Relaxed structures from a DFT study of gaseous HfCl3; name: hafnium trichloride

They can include metastable forms and fragments. An ion may have rearranged or come apart. Learned potentials proposed many of the starting structures.

The cation of HfCl3 (3 Cl and 1 Hf atoms, charge +1, singlet), relaxed in ωB97X-D3(BJ):
4
pbc="F F F"
Hf -0.191 -0.012 0.481
Cl 0.577 -2.075 -0.005
Cl -1.861 0.581 -0.911
Cl 1.475 1.505 0.436

The anion of HfCl3 (3 Cl and 1 Hf atoms, charge -1, singlet), relaxed in ωB97X-D3(BJ):
4
pbc="F F F"
Hf 0.001 -0.003 0.001
Cl 0.527 -2.323 0.125
Cl -2.15 0.696 -0.745
Cl 1.622 1.63 0.619
